Relaxed structures: F-43m YNiBi(110) on I-42d AgGaTe2(101)

3 cells of YNiBi(110) on 2 of AgGaTe2(101), with [001] along [010]; the film is strained by −0.1% and −1.7% in the plane and +0.6% along its normal. The learned potential PET-MAD placed the film on the substrate, for up to three pairs of terminations. DFT then relaxed up to 6 Å on each side of the interface, with the rest of the substrate held and the rest of the film rigid, and the same atoms of each slab alone.

The strained slab of F-43m YNiBi(110) alone (30 Bi, 30 Ni and 30 Y atoms), relaxed in r2SCAN+rVV10:
90
Lattice="6.3196 0 0 0 13.6224 0 0 0 34.56" pbc="T T F"
Bi 1.441 0.128 6.825
Bi 1.441 4.669 6.825
Bi 1.441 9.21 6.825
Y 4.597 0.128 7.073
Y 4.597 4.669 7.073
Y 4.597 9.21 7.073
Ni 3.006 2.398 7.202
Ni 3.006 6.939 7.202
Ni 3.006 11.48 7.202
Ni 6.17 0.128 9.28
Y 1.493 2.399 9.252
Bi 4.664 2.399 9.298
Ni 6.17 4.669 9.28
Y 1.493 6.939 9.252
Bi 4.664 6.94 9.298
Ni 6.17 9.21 9.28
Y 1.493 11.48 9.252
Bi 4.664 11.48 9.298
Bi 1.472 0.128 11.557
Y 4.631 0.128 11.57
Ni 3.06 2.399 11.578
Bi 1.472 4.669 11.557
Y 4.631 4.669 11.57
Ni 3.06 6.94 11.578
Bi 1.472 9.21 11.557
Y 4.631 9.21 11.57
Ni 3.06 11.48 11.578
Ni 6.22 0.129 13.847
Y 1.48 2.399 13.847
Bi 4.64 2.399 13.847
Ni 6.22 4.669 13.847
Y 1.48 6.94 13.847
Bi 4.64 6.94 13.847
Ni 6.22 9.21 13.847
Y 1.48 11.48 13.847
Bi 4.64 11.48 13.847
Bi 1.48 0.129 16.133
Y 4.64 0.129 16.133
Ni 3.06 2.399 16.133
Bi 1.48 4.669 16.133
Y 4.64 4.669 16.133
Ni 3.06 6.94 16.133
Bi 1.48 9.21 16.133
Y 4.64 9.21 16.133
Ni 3.06 11.48 16.133
Ni 6.22 0.129 18.419
Y 1.48 2.399 18.419
Bi 4.64 2.399 18.419
Ni 6.22 4.669 18.419
Y 1.48 6.94 18.419
Bi 4.64 6.94 18.419
Ni 6.22 9.21 18.419
Y 1.48 11.48 18.419
Bi 4.64 11.48 18.419
Bi 1.48 0.129 20.704
Y 4.64 0.129 20.704
Ni 3.06 2.399 20.704
Bi 1.48 4.669 20.704
Y 4.64 4.669 20.704
Ni 3.06 6.94 20.704
Bi 1.48 9.21 20.704
Y 4.64 9.21 20.704
Ni 3.06 11.48 20.704
Ni 6.22 0.129 22.99
Y 1.48 2.399 22.99
Bi 4.64 2.399 22.99
Ni 6.22 4.669 22.99
Y 1.48 6.94 22.99
Bi 4.64 6.94 22.99
Ni 6.22 9.21 22.99
Y 1.48 11.48 22.99
Bi 4.64 11.48 22.99
Bi 1.492 0.13 25.27
Y 4.64 0.126 25.297
Ni 3.059 2.397 25.3
Bi 1.492 4.67 25.27
Y 4.64 4.667 25.297
Ni 3.059 6.937 25.3
Bi 1.492 9.211 25.27
Y 4.64 9.208 25.297
Ni 3.059 11.478 25.3
Ni 6.136 0.127 27.375
Ni 6.136 4.668 27.375
Ni 6.136 9.209 27.375
Y 1.475 2.4 27.524
Y 1.475 6.941 27.524
Y 1.475 11.482 27.524
Bi 4.662 2.397 27.694
Bi 4.662 6.937 27.694
Bi 4.662 11.478 27.694

The interface (16 Ag, 30 Bi, 16 Ga, 30 Ni, 32 Te and 30 Y atoms), relaxed in r2SCAN+rVV10:
154
Lattice="6.3196 0 0 0 13.6224 0 0 0 57.6" pbc="T T F"
Te 4.111 4.024 6.901
Te 0.951 10.836 6.901
Ag 6.155 2.561 7.625
Ag 2.995 9.372 7.625
Ag 5.965 5.405 8.33
Ag 2.805 12.217 8.33
Te 1.735 1.196 8.812
Te 4.894 8.007 8.812
Ga 3.245 3.361 9.261
Ga 0.085 10.172 9.261
Te 1.73 5.393 10.077
Te 4.889 12.204 10.077
Ga 0.014 0.698 10.754
Ga 3.174 7.51 10.754
Te 4.747 2.707 11.342
Te 1.588 9.518 11.342
Ag 0 4.827 12.159
Ag 3.16 11.638 12.159
Te 1.468 0.085 12.859
Te 4.628 6.896 12.859
Ag 3.16 2.155 13.559
Ag 0 8.966 13.559
Te 1.58 4.276 14.358
Te 4.74 11.087 14.358
Ga 3.16 6.293 14.958
Ga 0 13.104 14.958
Te 4.852 1.551 15.658
Te 1.692 8.362 15.658
Ga 0 3.62 16.358
Ga 3.16 10.432 16.358
Te 4.74 5.638 16.959
Te 1.58 12.449 16.959
Ag 3.16 0.948 17.758
Ag 0 7.759 17.758
Te 1.468 3.017 18.457
Te 4.628 9.828 18.457
Ag 3.16 5.086 19.157
Ag 0 11.897 19.157
Te 4.74 0.396 19.956
Te 1.58 7.207 19.956
Ga 0 2.414 20.557
Ga 3.16 9.225 20.557
Te 4.852 4.483 21.256
Te 1.692 11.294 21.256
Ga 0 6.552 21.956
Ga 3.16 13.363 21.956
Te 1.58 1.758 22.557
Te 4.74 8.569 22.557
Ag 6.075 10.868 23.229
Ag 3.196 3.838 23.364
Te 1.607 5.986 23.951
Te 4.54 12.972 24.165
Ag 3.089 8.215 24.781
Ag 0.383 1.043 25.022
Te 4.971 3.217 25.401
Te 1.347 10.239 25.415
Ga 0.035 5.385 25.958
Ga 2.907 12.222 26.102
Te 5.026 7.453 26.623
Te 1.624 0.53 27.544
Ga 3.72 2.802 27.61
Te 4.279 10.71 27.734
Ga 0.558 9.198 27.774
Te 1.857 4.952 27.883
Y 2.251 11.608 29.808
Ni 0.557 0.34 29.964
Y 2.12 2.605 29.997
Bi 5.335 2.646 30.004
Y 2.23 7.197 29.967
Ni 0.559 4.869 30.081
Bi 5.34 7.123 30.126
Ni 0.62 9.421 30.065
Bi 5.512 11.714 30.206
Bi 2.111 0.298 32.227
Ni 3.679 2.609 32.245
Ni 3.718 11.698 32.211
Y 5.263 0.408 32.278
Bi 2.104 4.898 32.293
Y 5.263 4.885 32.328
Bi 2.148 9.433 32.284
Y 5.294 9.365 32.337
Ni 3.675 7.15 32.358
Y 2.119 2.603 34.55
Ni 0.541 0.34 34.554
Bi 5.276 2.611 34.585
Ni 0.542 4.872 34.59
Bi 5.263 7.141 34.612
Y 2.098 7.156 34.589
Ni 0.546 9.435 34.59
Y 2.128 11.695 34.557
Bi 5.281 11.706 34.558
Bi 2.115 0.341 36.856
Y 5.274 0.341 36.856
Ni 3.695 2.611 36.856
Bi 2.115 4.882 36.856
Y 5.274 4.882 36.856
Ni 3.695 7.152 36.856
Bi 2.115 9.423 36.856
Y 5.274 9.423 36.856
Ni 3.695 11.693 36.856
Ni 0.535 0.341 39.141
Y 2.115 2.611 39.141
Bi 5.274 2.611 39.141
Ni 0.535 4.882 39.141
Y 2.115 7.152 39.141
Bi 5.274 7.152 39.141
Ni 0.535 9.423 39.141
Y 2.115 11.693 39.141
Bi 5.274 11.693 39.141
Bi 2.115 0.341 41.427
Y 5.274 0.341 41.427
Ni 3.695 2.611 41.427
Bi 2.115 4.882 41.427
Y 5.274 4.882 41.427
Ni 3.695 7.152 41.427
Bi 2.115 9.423 41.427
Y 5.274 9.423 41.427
Ni 3.695 11.693 41.427
Ni 0.535 0.341 43.713
Y 2.115 2.611 43.713
Bi 5.274 2.611 43.713
Ni 0.535 4.882 43.713
Y 2.115 7.152 43.713
Bi 5.274 7.152 43.713
Ni 0.535 9.423 43.713
Y 2.115 11.693 43.713
Bi 5.274 11.693 43.713
Bi 2.115 0.341 45.998
Y 5.274 0.341 45.998
Ni 3.695 2.611 45.998
Bi 2.115 4.882 45.998
Y 5.274 4.882 45.998
Ni 3.695 7.152 45.998
Bi 2.115 9.423 45.998
Y 5.274 9.423 45.998
Ni 3.695 11.693 45.998
Ni 0.534 0.339 48.308
Y 2.115 2.609 48.306
Bi 5.287 2.612 48.278
Ni 0.534 4.879 48.308
Y 2.115 7.15 48.306
Bi 5.287 7.153 48.278
Ni 0.534 9.42 48.308
Y 2.115 11.691 48.306
Bi 5.287 11.694 48.278
Ni 3.611 2.61 50.383
Ni 3.611 7.151 50.383
Ni 3.611 11.691 50.383
Y 5.269 0.342 50.532
Y 5.269 4.883 50.532
Y 5.269 9.424 50.532
Bi 2.137 0.339 50.703
Bi 2.137 4.879 50.703
Bi 2.137 9.42 50.703
